Relaxed surfaces of YPO4 (I41/amd)

Miller indices refer to the conventional cell with roughly a = 6.9 Å, c = 6.0 Å. A slab's termination, or an adsorbate's site, needn't be the most stable one. Unless it was free, the lattice is the bulk crystal's, which may come from another functional.

A (100) slab (24 O, 6 P and 6 Y atoms), relaxed in r2SCAN+rVV10:
36
Lattice="6.0189 0 0 0 6.8773 0 0 0 24.5878" pbc="T T F"
O 0.238 1.719 7.668
O 5.781 5.158 7.668
O 4.239 0.531 8.771
P 5.244 1.719 8.787
O 4.239 2.908 8.771
O 1.779 3.97 8.771
P 0.775 5.158 8.787
O 1.779 6.346 8.771
Y 2.162 1.719 8.906
Y 3.857 5.158 8.906
O 0.111 1.719 10.078
O 5.908 5.158 10.078
O 2.767 1.719 11.09
O 3.252 5.158 11.09
O 4.687 0.51 12.294
Y 0.708 1.719 12.294
P 3.733 1.719 12.294
O 4.687 2.929 12.294
O 1.332 3.949 12.294
P 2.286 5.158 12.294
Y 5.311 5.158 12.294
O 1.332 6.367 12.294
O 2.767 1.719 13.498
O 3.252 5.158 13.498
O 0.111 1.719 14.51
O 5.908 5.158 14.51
Y 2.162 1.719 15.682
Y 3.857 5.158 15.682
O 4.239 0.531 15.817
P 5.244 1.719 15.801
O 4.239 2.908 15.817
O 1.779 3.97 15.817
P 0.775 5.158 15.801
O 1.779 6.346 15.817
O 0.238 1.719 16.919
O 5.781 5.158 16.919

A (310) slab (40 O, 10 P and 10 Y atoms), relaxed in r2SCAN+rVV10:
60
Lattice="6.0189 0 0 -3.0095 10.874 0 0 0 27.3734" pbc="T T F"
O 2.61 10.1 7.667
O 1.762 0.516 8.323
P -2.322 10.372 8.706
O 3.17 6.681 8.755
Y 0.686 10.296 8.878
O -1.408 9.142 9.087
O 1.153 8.168 9.426
O 2.775 3.391 9.842
P 2.169 7.046 9.821
Y -0.925 7.084 9.929
O 2.8 10.788 9.937
O 1.17 5.914 10.181
O -1.242 4.895 10.49
O 3.201 0.139 10.93
P 3.784 3.774 10.9
Y 0.845 3.819 11.004
O 3.057 7.453 11.043
O 4.792 2.644 11.262
O 1.306 1.69 11.712
Y 5.27 0.547 12.046
O -0.272 7.777 12.004
P 2.25 0.537 12.078
O 2.901 4.204 12.114
O -1.722 10.269 12.459
O 1.653 9.298 12.766
O 0.258 4.517 13.078
P 0.7 8.151 13.146
O 3.226 0.922 13.203
Y 3.694 8.158 13.152
O 1.659 7.005 13.527
O -1.659 6.044 13.846
O -0.216 1.253 14.171
P -0.7 4.898 14.227
Y 2.325 4.89 14.221
O -0.258 8.531 14.295
O 4.366 3.75 14.607
O 1.722 2.779 14.915
P 0.759 1.638 15.295
Y 3.759 1.628 15.328
O 3.118 8.845 15.259
O 0.272 5.272 15.37
O 1.704 0.485 15.661
O 1.227 10.405 16.112
O 2.962 5.596 16.33
O -0.192 2.036 16.444
Y -0.845 9.23 16.37
P 2.234 9.275 16.473
O 1.242 8.154 16.883
O -1.17 7.134 17.192
O 3.219 2.261 17.436
Y 0.925 5.965 17.445
O 3.244 9.657 17.531
P 3.85 6.003 17.552
O -1.153 4.88 17.947
O 1.408 3.907 18.286
Y -0.686 2.752 18.495
O 2.849 6.368 18.619
P 2.322 2.677 18.667
O 1.247 1.659 19.05
O 3.409 2.948 19.706
